Relaxed crystal structures

Ba7B4Se13 (C2/c), relaxed in r2SCAN+rVV10:
{"group": "C2/c", "cell": {"a": 10.5, "b": 25.007, "c": 10.506, "beta": 90.13}, "sites": [["Ba", "4e", 0, 0.0035, 0.25], ["Ba", "4e", 0, 0.5063, 0.25], ["Ba", "4e", 0, 0.8329, 0.25], ["Ba", "8f", 0.1066, 0.3282, 0.0291], ["Ba", "8f", 0.2211, 0.1739, 0.3567], ["B", "8f", 0.0996, 0.1162, 0.0683], ["B", "8f", 0.1795, 0.3879, 0.3503], ["Se", "4e", 0, 0.7055, 0.25], ["Se", "8f", 0.0502, 0.0805, 0.5008], ["Se", "8f", 0.0968, 0.1954, 0.0627], ["Se", "8f", 0.0976, 0.4255, 0.4906], ["Se", "8f", 0.1861, 0.3083, 0.346], ["Se", "8f", 0.2401, 0.0784, 0.1502], ["Se", "8f", 0.2451, 0.424, 0.2]]}

Ba2BN2Br (R-3m), relaxed in r2SCAN+rVV10:
{"group": "R-3m", "cell": {"a": 4.372, "c": 27.261}, "sites": [["Ba", "6c", 0, 0, 0.2529], ["B", "3a", 0, 0, 0], ["N", "6c", 0, 0, 0.0492], ["Br", "3b", 0, 0, 0.5]]}
